Relaxed structures from a DFT study of these cases:
- the reaction Zn* + N2H4(g) → Zn(N2H4)* at a top Zn atom (originally bonded to 4 Cl) on δ-ZnCl2(100)
- the reaction Zn(N2H4)* + 2 Cl* → Zn vacancy + ZnCl2(N2H4)(g) at a top Zn atom (originally bonded to 4 Cl) on δ-ZnCl2(100)
- the reaction Zn* + 2 Cl* → Zn vacancy + ZnCl2(g) at a top Zn atom (originally bonded to 4 Cl) on δ-ZnCl2(100)
- the reaction Zn* + 2 Cl* + N2H4(g) → Zn vacancy + ZnCl2(N2H4)(g) at a top Zn atom (originally bonded to 4 Cl) on δ-ZnCl2(100)
- the vacancy left by removing a top Zn atom (originally bonded to 4 Cl) and 2 Cl on δ-ZnCl2(100)
- the etch reaction ZnCl2(s) + N2H4(g) → ZnCl2(N2H4)(g) of bulk ZnCl2 (Pna21)
- a top Zn atom (originally bonded to 4 Cl) carrying 1 N2H4 on δ-ZnCl2(100)

They can include metastable forms and reference structures, such as a clean host or a free molecule. Learned potentials proposed many of the starting structures, and made any amorphous part.

A slab (48 Cl, 4 H, 2 N and 24 Zn atoms), relaxed in r2SCAN+rVV10 with the first 25 atoms held:
78
Lattice="14.2558 0 0 6.3256 12.7756 0 0 0 30" pbc="T T F"
Cl 6.195 4.799 6
Cl 2.006 2.344 6.452
Cl 12.91 4.214 7.251
Cl 17.442 6.959 7.283
Cl 15.6 10.086 7.442
Zn 5.166 5.854 7.519
Cl 10.482 6.869 7.508
Cl 8.412 10.094 7.647
Cl 7.174 0.684 7.755
Zn 14.795 3.113 7.762
Cl 14.066 0.387 8.644
Zn 17.054 8.763 8.643
Zn 15.07 12.024 8.582
Zn 12.102 5.801 8.713
Zn 9.831 8.683 8.748
Cl 10.554 0.621 8.873
Cl 4.771 3.65 9.021
Cl 8.427 3.988 9.052
Cl 6.236 7.026 9.148
Cl 18.858 10.069 9.106
Zn 7.963 11.846 9.054
Zn 6.776 2.445 9.185
Cl 13.71 7.322 9.242
Cl 11.514 10.148 9.256
Cl 3.399 0.429 9.473
Zn 18.57 12.202 9.757
Cl 15.346 3.515 9.915
Zn 3.107 2.537 10.239
Zn 7.895 5.882 10.2
Zn 13.253 9.259 10.385
Cl 11.497 4.54 10.516
Cl 16.621 7.685 10.629
Cl 14.709 11.046 10.587
Cl 9.349 7.563 10.696
Cl 7.609 10.659 10.967
Cl 6.278 1.278 11.066
Cl 18.665 12.592 12
Cl 7.073 5.091 12.19
Cl 9.412 2.246 12.322
Cl 5.521 8.428 12.282
Cl 3.566 3.061 12.42
Cl 14.539 5.645 12.355
Zn 12.38 5.018 12.549
Zn 17.551 8.174 12.628
Cl 13.375 8.968 12.633
Cl 10.85 11.699 12.79
Zn 8.633 11.368 12.877
Zn 7.345 1.596 13.024
Cl 1.094 0.463 13.34
Cl 16.495 9.968 13.523
Cl 10.996 6.475 13.62
Cl 12.633 3.129 13.797
Zn 18.091 11.511 13.932
Cl 13.923 12.336 13.971
Zn 2.584 1.97 14.163
Cl 3.255 6.506 14.181
Cl 8.569 9.506 14.21
Zn 10.554 2.386 14.264
Zn 6.478 8.662 14.306
Zn 7.584 4.819 14.4
Zn 15.441 5.59 14.429
Zn 12.474 7.981 14.454
Cl 6.34 2.872 14.632
Zn 11.802 11.894 14.949
Cl 10.878 0.383 15.306
Cl 5.334 10.423 15.28
Cl 15.795 3.585 15.428
Cl 9.459 4.023 15.463
Cl 6.775 6.679 15.463
Cl 3.749 0.729 15.652
Cl 14.058 6.893 15.71
Cl 11.68 9.641 15.761
H 14.549 12.04 16.539
H 6.489 0.679 16.745
N 12.627 12.455 16.787
H 13.689 10.825 17.155
N 13.857 11.824 17.255
H 11.953 12.354 17.543

A slab (48 Cl, 4 H, 2 N and 24 Zn atoms), relaxed in r2SCAN+rVV10 with the first 25 atoms held:
78
Lattice="14.2558 0 0 6.3256 12.7756 0 0 0 30" pbc="T T F"
Cl 6.195 4.799 6
Cl 2.006 2.344 6.452
Cl 12.91 4.214 7.251
Cl 17.442 6.959 7.283
Cl 15.6 10.086 7.442
Zn 5.166 5.854 7.519
Cl 10.482 6.869 7.508
Cl 8.412 10.094 7.647
Cl 7.174 0.684 7.755
Zn 14.795 3.113 7.762
Cl 14.066 0.387 8.644
Zn 17.054 8.763 8.643
Zn 15.07 12.024 8.582
Zn 12.102 5.801 8.713
Zn 9.831 8.683 8.748
Cl 10.554 0.621 8.873
Cl 4.771 3.65 9.021
Cl 8.427 3.988 9.052
Cl 6.236 7.026 9.148
Cl 18.858 10.069 9.106
Zn 7.963 11.846 9.054
Zn 6.776 2.445 9.185
Cl 13.71 7.322 9.242
Cl 11.514 10.148 9.256
Cl 3.399 0.429 9.473
Zn 18.569 12.203 9.757
Cl 15.345 3.515 9.915
Zn 3.105 2.538 10.233
Zn 7.897 5.883 10.199
Zn 13.252 9.26 10.388
Cl 11.495 4.552 10.524
Cl 16.624 7.682 10.627
Cl 14.707 11.048 10.587
Cl 9.348 7.564 10.697
Cl 7.607 10.657 10.965
Cl 6.277 1.276 11.066
Cl 18.662 12.597 12
Cl 7.071 5.085 12.186
Cl 9.41 2.237 12.32
Cl 5.523 8.421 12.282
Cl 3.572 3.063 12.414
Cl 14.54 5.642 12.353
Zn 12.373 5.046 12.559
Zn 17.552 8.174 12.628
Cl 13.381 8.958 12.633
Cl 10.853 11.699 12.792
Zn 8.639 11.364 12.87
Zn 7.348 1.574 13.025
Cl 1.091 0.46 13.327
Cl 16.498 9.972 13.514
Cl 10.993 6.498 13.635
Cl 12.63 3.148 13.795
Zn 18.089 11.514 13.933
Cl 13.917 12.323 13.985
Zn 2.57 1.975 14.14
Cl 3.247 6.511 14.186
Cl 8.57 9.508 14.212
Zn 10.559 2.385 14.256
Zn 6.48 8.662 14.304
Zn 7.583 4.816 14.392
Zn 15.429 5.602 14.431
Zn 12.459 8.023 14.473
Cl 6.341 2.864 14.63
Zn 11.787 11.896 14.979
Cl 10.891 0.391 15.307
Cl 5.332 10.421 15.279
Cl 15.8 3.587 15.421
Cl 9.455 4.019 15.459
Cl 6.775 6.675 15.459
Cl 3.736 0.712 15.632
Cl 14.041 6.894 15.71
Cl 11.687 9.676 15.79
H 6.787 0.695 16.536
N 12.763 12.533 16.743
H 13.569 11.919 16.817
H 4.799 0.074 17.81
N 12.046 12.462 17.986
H 6.173 0.286 18.669

A slab (48 Cl, 4 H, 2 N and 24 Zn atoms), relaxed in r2SCAN+rVV10 with the first 25 atoms held:
78
Lattice="14.2558 0 0 6.3256 12.7756 0 0 0 30" pbc="T T F"
Cl 6.195 4.799 6
Cl 2.006 2.344 6.452
Cl 12.91 4.214 7.251
Cl 17.442 6.959 7.283
Cl 15.6 10.086 7.442
Zn 5.166 5.854 7.519
Cl 10.482 6.869 7.508
Cl 8.412 10.094 7.647
Cl 7.174 0.684 7.755
Zn 14.795 3.113 7.762
Cl 14.066 0.387 8.644
Zn 17.054 8.763 8.643
Zn 15.07 12.024 8.582
Zn 12.102 5.801 8.713
Zn 9.831 8.683 8.748
Cl 10.554 0.621 8.873
Cl 4.771 3.65 9.021
Cl 8.427 3.988 9.052
Cl 6.236 7.026 9.148
Cl 18.858 10.069 9.106
Zn 7.963 11.846 9.054
Zn 6.776 2.445 9.185
Cl 13.71 7.322 9.242
Cl 11.514 10.148 9.256
Cl 3.399 0.429 9.473
Zn 18.568 12.204 9.771
Cl 15.339 3.533 9.909
Zn 3.095 2.542 10.212
Zn 7.935 5.909 10.168
Zn 13.257 9.255 10.391
Cl 11.452 4.565 10.517
Cl 16.596 7.701 10.628
Cl 14.702 11.059 10.591
Cl 9.362 7.608 10.695
Cl 7.445 10.692 10.94
Cl 6.287 1.313 11.131
Cl 18.777 12.547 12.017
Cl 7.264 5.176 12.209
Cl 14.522 5.682 12.345
Cl 5.503 8.36 12.253
Cl 3.473 3.006 12.419
Cl 9.318 1.893 12.481
Zn 12.376 5 12.546
Zn 17.531 8.158 12.632
Cl 13.295 9.067 12.648
Cl 10.714 11.733 12.724
Zn 8.538 11.263 12.803
Zn 7.183 1.49 13.237
Cl 16.523 9.968 13.544
Cl 12.635 3.036 13.649
Cl 11.073 6.486 13.666
Cl 1.157 0.229 13.835
Cl 8.633 9.25 13.924
Zn 18.159 11.47 13.951
Cl 3.296 6.434 14.126
Zn 2.611 1.966 14.242
Zn 10.597 2.276 14.29
Zn 6.492 8.519 14.261
Zn 7.775 4.854 14.413
Zn 15.482 5.535 14.393
Zn 12.627 7.933 14.493
Cl 6.357 3.104 14.612
Cl 13.432 12.428 14.569
Zn 11.206 11.73 14.997
Cl 5.454 10.329 15.241
Cl 11.04 0.316 15.372
Cl 15.68 3.534 15.416
Cl 9.613 3.988 15.469
Cl 6.891 6.668 15.527
Cl 4.106 1.204 15.727
Cl 14.176 6.816 15.738
Cl 12.066 9.569 15.918
H 8.761 11.695 16
H 9.386 10.202 16.109
N 9.616 11.186 16.222
N 9.831 11.387 17.653
H 10.086 12.368 17.746
H 10.673 10.858 17.871

A molecule (2 Cl, 4 H, 2 N and 1 Zn atoms), relaxed in r2SCAN+rVV10:
9
pbc="F F F"
Zn -0.681 -0.068 1.447
Cl 0.185 -1.139 3.048
Cl -2.265 1.153 0.731
N 0.507 -0.394 -0.25
N 0.458 0.721 -1.157
H 0.212 -1.267 -0.683
H 1.468 -0.518 0.051
H 0.596 0.399 -2.108
H -0.478 1.113 -1.08
